Relaxed structures: P-3m1 Pr2O2Se(0001) on P-6m2 InSe(0001)

1 cell of Pr2O2Se(0001) on 1 of InSe(0001), with [2-1-10] along [11-20]; the film is strained by −0.1% and −0.1% in the plane and +0.1% along its normal. The learned potential PET-MAD placed the film on the substrate, for up to three pairs of terminations. DFT then relaxed up to 6 Å on each side of the interface, with the rest of the substrate held and the rest of the film rigid, and the same atoms of each slab alone.

The interface (8 In, 6 O, 6 Pr and 11 Se atoms), relaxed in r2SCAN+rVV10:
31
Lattice="4.026 0 0 -2.013 3.4866 0 0 0 67.2" pbc="T T F"
Se 0.005 0.007 7.053
In 0.005 2.331 8.325
In 0 2.324 11.114
Se 0 0 12.382
Se 2.013 1.162 15.503
In 0 0 16.772
In 0 0 19.559
Se 2.013 1.162 20.827
Se 0 0 23.949
In 0 2.324 25.217
In 0 2.324 28.005
Se 0 0 29.272
Se 2.013 1.162 32.394
In 0 0 33.661
In -2.011 3.482 36.454
Se 2.015 1.158 37.701
O -2.003 3.476 40.473
Pr 2.023 1.152 41.058
Se 0.01 2.314 43.108
Pr -2.003 3.476 45.145
O 2.023 1.151 45.765
O -2.003 3.475 47.544
Pr 2.023 1.151 48.159
Se 0.01 2.313 50.2
Pr -2.003 3.475 52.241
O 2.023 1.151 52.856
O -2.003 3.475 54.636
Pr 2.023 1.151 55.251
Se 0.009 2.317 57.343
Pr -2.006 3.475 59.438
O 2.021 1.149 60.001

The strained slab of P-3m1 Pr2O2Se(0001) alone (6 O, 6 Pr and 3 Se atoms), relaxed in r2SCAN+rVV10:
15
Lattice="4.026 0 0 -2.013 3.4866 0 0 0 33.6" pbc="T T F"
O -2.001 3.473 7.093
Pr 2.025 1.149 7.672
Se 0.012 2.311 9.719
Pr -2.001 3.473 11.759
O 2.025 1.149 12.376
O -2.001 3.473 14.155
Pr 2.025 1.149 14.77
Se 0.012 2.311 16.811
Pr -2.001 3.473 18.852
O 2.025 1.149 19.467
O -2.001 3.473 21.247
Pr 2.025 1.149 21.862
Se 0.011 2.314 23.954
Pr -2.004 3.473 26.049
O 2.023 1.147 26.611
